Relaxed crystal structures

Zn2Mo3O8 (P63mc), relaxed in r2SCAN+U+rVV10:
{"group": "P6_3mc", "cell": {"a": 5.761, "c": 9.86}, "sites": [["Zn", "2b", "1/3", "2/3", 0], ["Zn", "2b", "1/3", "2/3", 0.4318], ["Mo", "6c", 0.1454, 0.8546, 0.6982], ["O", "2a", 0, 0, 0.0545], ["O", "2b", "1/3", "2/3", 0.8039], ["O", "6c", 0.1669, 0.8331, 0.3155], ["O", "6c", 0.4883, 0.5117, 0.5829]]}

CrMoO6 (P21/m), relaxed in r2SCAN+U+rVV10:
{"group": "P2_1/m", "cell": {"a": 13.271, "b": 3.561, "c": 4.046, "beta": 89.74}, "sites": [["Mo", "2e", 0.1114, 0.25, 0.0924], ["O", "2e", 0.0972, 0.25, 0.5182], ["O", "2e", 0.2361, 0.25, 0.0361], ["O", "2e", 0.9327, 0.25, 0.0034], ["Cr", "2e", 0.5908, 0.25, 0.3824], ["O", "2e", 0.5843, 0.25, 0.9967], ["O", "2e", 0.7055, 0.25, 0.4671], ["O", "2e", 0.4423, 0.25, 0.5167]]}

WMoO6 (P21/c), relaxed in r2SCAN+U+rVV10:
{"group": "P2_1/c", "cell": {"a": 5.327, "b": 13.843, "c": 5.328, "beta": 91.71}, "sites": [["Mo", "4e", 0.0969, 0.1064, 0.1526], ["W", "4e", 0.5972, 0.1049, 0.6526], ["O", "4e", 0.8686, 0.086, 0.3835], ["O", "4e", 0.3639, 0.0881, 0.8841], ["O", "4e", 0.1116, 0.2263, 0.145], ["O", "4e", 0.611, 0.2266, 0.6317], ["O", "4e", 0.1255, 0.931, 0.125], ["O", "4e", 0.6235, 0.9342, 0.626]]}

W3Mo2O15 (P21/m), relaxed in r2SCAN+U+rVV10:
{"group": "P2_1/m", "cell": {"a": 7.133, "b": 18.581, "c": 3.808, "beta": 103.84}, "sites": [["W", "2e", 0.212, 0.25, 0.1349], ["Mo", "4f", 0.2117, 0.0499, 0.156], ["W", "4f", 0.2117, 0.6496, 0.1353], ["O", "2e", 0.1736, 0.25, 0.5918], ["O", "4f", 0.1728, 0.05, 0.5953], ["O", "4f", 0.1739, 0.6497, 0.592], ["O", "2e", 0.4551, 0.25, 0.2275], ["O", "4f", 0.4513, 0.0492, 0.2306], ["O", "4f", 0.455, 0.6486, 0.2263], ["O", "2e", 0.8627, 0.25, 0.9392], ["O", "4f", 0.8643, 0.0498, 0.9415], ["O", "4f", 0.8655, 0.65, 0.9407]]}

WMoO6 (Pmn21), relaxed in r2SCAN+U+rVV10:
{"group": "Pmn2_1", "cell": {"a": 3.712, "b": 13.837, "c": 3.821}, "sites": [["Mo", "2a", 0, 0.8554, 0.0617], ["O", "2a", 0, 0.837, 0.5168], ["O", "2a", 0, 0.9756, 0.0276], ["O", "2a", 0, 0.6822, -0.0002], ["W", "2a", 0, 0.356, 0.4533], ["O", "2a", 0, 0.337, 0.9829], ["O", "2a", 0, 0.4776, 0.4749], ["O", "2a", 0, 0.1828, 0.4975]]}

Mo2Re2O13 (Cmc21), relaxed in r2SCAN+U+rVV10:
{"group": "Cmc2_1", "cell": {"a": 30.462, "b": 5.309, "c": 5.404}, "sites": [["Mo", "8b", 0.0594, 0.2597, 0.04], ["Re", "8b", 0.1779, 0.2552, 0.0702], ["O", "4a", 0, 0.1724, -0.0171], ["O", "8b", 0.1192, 0.3161, -0.0415], ["O", "8b", 0.0684, 0.0565, 0.2852], ["O", "8b", 0.05, 0.5452, 0.1896], ["O", "8b", 0.1625, 1.0708, 0.3205], ["O", "8b", 0.1873, 0.5417, 0.2165], ["O", "8b", 0.229, 0.1493, 0.0018]]}

Mo2Tc2O13 (Cmc21), relaxed in r2SCAN+U+rVV10:
{"group": "Cmc2_1", "cell": {"a": 30.081, "b": 5.51, "c": 5.438}, "sites": [["Mo", "8b", 0.0603, 0.2575, 0.04], ["Tc", "8b", 0.1771, 0.2653, 0.1081], ["O", "4a", 0, 0.1917, 0.9677], ["O", "8b", 0.1211, 0.2989, 0.9542], ["O", "8b", 0.0672, 0.0462, 0.2716], ["O", "8b", 0.0531, 0.5263, 0.2022], ["O", "8b", 0.1603, 0.1164, 0.3645], ["O", "8b", 0.19, 0.5469, 0.2153], ["O", "8b", 0.2253, 0.1402, 0.0199]]}

Mo2Re2O13 (Cmc21), relaxed in r2SCAN+U+rVV10:
{"group": "Cmc2_1", "cell": {"a": 32.166, "b": 5.202, "c": 5.277}, "sites": [["Re", "8b", 0.0569, 0.2586, 0.045], ["Mo", "8b", 0.1844, 0.237, -0.0367], ["O", "4a", 0, 0.1598, 0.9963], ["O", "8b", 0.1074, 0.3281, 0.9668], ["O", "8b", 0.0648, 0.0564, 0.3073], ["O", "8b", 0.0433, 0.5394, 0.2148], ["O", "8b", 0.1645, -0.0146, 0.1805], ["O", "8b", 0.1797, 0.4973, 0.1959], ["O", "8b", 0.2351, 0.1743, -0.0441]]}

W3Mo2O15 (R3c), relaxed in r2SCAN+U+rVV10:
{"group": "R3c", "cell": {"a": 5.162, "c": 66.673}, "sites": [["Mo", "6a", 0, 0, 0.0042], ["W", "6a", 0, 0, 0.1041], ["W", "6a", 0, 0, 0.2041], ["W", "6a", 0, 0, 0.3042], ["Mo", "6a", 0, 0, 0.4042], ["O", "18b", 0.5881, -0.0028, 0.0502], ["O", "18b", 0.586, -0.0018, 0.2501], ["O", "18b", 0.5867, -0.0035, 0.4501], ["O", "18b", 0.5884, -0.0026, 0.6503], ["O", "18b", 0.5866, -0.0017, 0.8502]]}

W3Mo2O15 (Pnma), relaxed in r2SCAN+U+rVV10:
{"group": "Pnma", "cell": {"a": 38.008, "b": 5.329, "c": 5.132}, "sites": [["W", "4c", 0.0424, 0.25, 0.2406], ["W", "4c", 0.2423, 0.25, 0.2419], ["W", "4c", 0.4423, 0.25, 0.2405], ["Mo", "4c", 0.1415, 0.25, 0.278], ["Mo", "4c", 0.3415, 0.25, 0.2781], ["O", "4c", 0.0989, 0.25, 0.1526], ["O", "4c", 0.1986, 0.25, 0.3483], ["O", "4c", 0.2989, 0.25, 0.1528], ["O", "4c", 0.3986, 0.25, 0.3473], ["O", "4c", 0.4985, 0.25, 0.1547], ["O", "8d", 0.0408, 0.5046, 0.0026], ["O", "8d", 0.0595, 0.0052, 0.5021], ["O", "8d", 0.14, 0.5051, 0.4985], ["O", "8d", 0.16, 0.0052, 0.9987], ["O", "8d", 0.2406, 0.5048, 0.0026]]}
